Relaxed surfaces of InS (Pnnm)

Miller indices refer to the conventional cell with roughly a = 4.5 Å, b = 10.6 Å, c = 3.9 Å. A slab's termination, or an adsorbate's site, needn't be the most stable one. Unless it was free, the lattice is the bulk crystal's, which may come from another functional.

A (100) slab (12 In and 12 S atoms), relaxed in r2SCAN with the first 12 atoms held:
24
Lattice="3.9645 0 0 0 10.6603 0 0 0 30.4006" pbc="T T F"
S 1.982 1.654 11.872
In 1.982 6.604 12.254
In 0 1.274 13.445
S 0 6.985 13.826
S 0 3.676 14.223
In 0 9.386 14.605
In 1.982 4.056 15.796
S 1.982 9.006 16.177
S 1.982 1.654 16.575
In 1.982 6.604 16.956
In 0 1.274 18.147
S 0 6.985 18.528
S 1.982 1.446 6.833
In 0 1.659 8.181
S 0 3.883 9.444
In 0 10.11 10.06
In 1.982 4.079 10.979
S 1.982 8.781 11.003
S 0 3.45 19.398
In 0 9.409 19.421
In 1.982 4.779 20.341
S 1.982 9.213 20.957
In 1.982 6.989 22.22
S 0 6.776 23.567

A (110) slab (12 In and 12 S atoms), relaxed in r2SCAN with the first 10 atoms held:
24
Lattice="3.9645 0 0 0 11.6513 0 0 0 28.2189" pbc="T T F"
S 1.982 6.338 11.472
S 1.982 3.151 12.444
S 0 9.137 12.808
In 0 6.625 13.065
In 1.982 1.267 14.126
In 1.982 10.119 14.093
In 0 4.762 15.154
S 0 2.25 15.411
S 1.982 8.236 15.775
S 1.982 5.048 16.747
S 1.982 3.932 6.986
In 0 4.494 8.244
S 0 7.148 8.246
In 1.982 7.919 9.527
In 1.982 10.654 10.19
S 0 0.468 10.567
In 0 3.172 10.771
In 0 8.215 17.448
S 0 10.919 17.652
In 1.982 0.733 18.029
In 1.982 3.468 18.692
S 0 4.239 19.973
In 0 6.893 19.974
S 1.982 7.455 21.233
